Relaxed structures: W(110) on Y2O3(110) (bixbyite structure)

The metal film is strained to fit the substrate, and the learned potential PET-MAD placed it. DFT then relaxed the substrate's upper half and the film's two nearest planes, with the rest of the film rigid.

The substrate's slab alone (48 O and 32 Y atoms), relaxed in r2SCAN+rVV10:
80
Lattice="-3.0551 8.641 0 -9.1652 0 0 0 0 33.9554" pbc="T T F"
O -3.92 4.39 5.5
O -6.877 6.312 5.565
O -9.703 2.735 5.732
Y -7.374 8.434 5.7
O -5.504 1.663 5.784
Y -7.662 2.129 5.909
Y -4.6 6.423 5.876
Y -1.822 4.477 6.059
O -2.401 6.682 6.081
O -5.33 8.623 6.123
Y -4.784 3.307 7.224
O -8.303 0.817 7.447
Y -1.335 1.385 7.526
O -7.094 3.423 7.501
O -8.297 7.821 7.514
Y -7.466 5.655 7.609
O -2.595 3.245 7.749
O -9.658 5.267 7.75
O -5.146 5.54 7.792
Y -10.524 7.386 7.859
O -2.322 0.101 9.156
O -5.114 2.201 9.238
Y -7.428 2.013 9.287
O -2.597 6.333 9.424
Y -4.58 0.002 9.524
O -9.64 2.306 9.548
Y -1.542 4.313 9.504
O -7.107 6.431 9.734
Y -4.792 6.62 9.735
O -9.907 8.563 9.817
Y -1.72 1.218 11.097
O -7.105 3.055 11.22
O -9.642 5.394 11.198
O -2.582 3.374 11.29
Y -4.781 2.96 11.364
O -5.115 5.175 11.445
Y -10.891 7.281 11.364
O -3.914 0.801 11.519
O -3.914 7.835 11.528
Y -7.44 5.261 11.607
O -6.969 0.005 12.915
O -0.727 1.928 12.999
Y -10.495 4.181 12.992
Y -4.579 6.478 13.232
O -6.837 6.801 13.151
Y -7.639 2.16 13.259
O -2.325 6.163 13.315
Y -4.775 0.134 13.5
O -5.383 2.386 13.469
O -8.311 4.314 13.556
O -2.221 3.514 14.943
O -5.26 5.106 14.928
Y -10.882 7.713 14.859
O -4.059 7.788 15.019
Y -1.328 1.354 15.082
Y -7.455 5.687 15.098
O -3.526 0.939 15.195
O -8.153 1.282 15.294
Y -4.383 3.077 15.313
O -8.685 7.569 15.273
O -8.488 4.413 16.672
Y -4.425 6.326 16.72
O -11.26 6.484 16.679
O -5.619 2.007 16.926
Y -1.558 4.298 17.004
O -6.601 6.588 17.041
Y -7.604 8.6 17.081
O -1.011 2.081 17.196
Y -7.832 2.284 17.328
O -3.815 4.218 17.33
Y -7.971 5.505 18.52
O -4.061 7.398 18.615
O -8.79 7.585 18.555
O -3.488 1.202 18.741
Y -4.816 2.936 18.69
Y -10.899 7.243 18.701
O -8.295 0.809 18.864
Y -1.322 0.805 18.897
O -6.807 3.684 18.932
O -10.125 5.14 18.953

The strained film alone (48 W atoms), relaxed in r2SCAN+rVV10:
48
Lattice="-3.0551 8.641 0 -9.1652 0 0 0 0 33.9554" pbc="T T F"
W -6.942 0.691 21.013
W -9.488 1.411 21.013
W -2.869 2.131 21.013
W -5.415 2.851 21.013
W -7.961 3.571 21.013
W -10.506 4.291 21.013
W -3.887 5.011 21.013
W -6.433 5.731 21.013
W -8.979 6.452 21.013
W -11.525 7.172 21.013
W -4.905 7.892 21.013
W -7.451 8.612 21.013
W -2.361 0.696 23.241
W -4.907 1.416 23.241
W -7.453 2.136 23.241
W -9.998 2.856 23.241
W -3.379 3.576 23.241
W -5.925 4.296 23.241
W -8.471 5.016 23.241
W -11.017 5.737 23.241
W -4.397 6.457 23.241
W -6.943 7.177 23.241
W -9.489 7.897 23.241
W -12.035 8.617 23.241
W -6.944 0.696 25.529
W -9.49 1.416 25.529
W -2.871 2.136 25.529
W -5.417 2.856 25.529
W -7.963 3.576 25.529
W -10.509 4.296 25.529
W -3.889 5.017 25.529
W -6.435 5.737 25.529
W -8.981 6.457 25.529
W -11.527 7.177 25.529
W -4.908 7.897 25.529
W -7.453 8.617 25.529
W -2.362 0.696 27.764
W -4.908 1.416 27.764
W -7.454 2.136 27.764
W -9.999 2.856 27.764
W -3.38 3.576 27.764
W -5.926 4.296 27.764
W -8.472 5.017 27.764
W -11.018 5.737 27.764
W -4.398 6.457 27.764
W -6.944 7.177 27.764
W -9.49 7.897 27.764
W -12.036 8.617 27.764
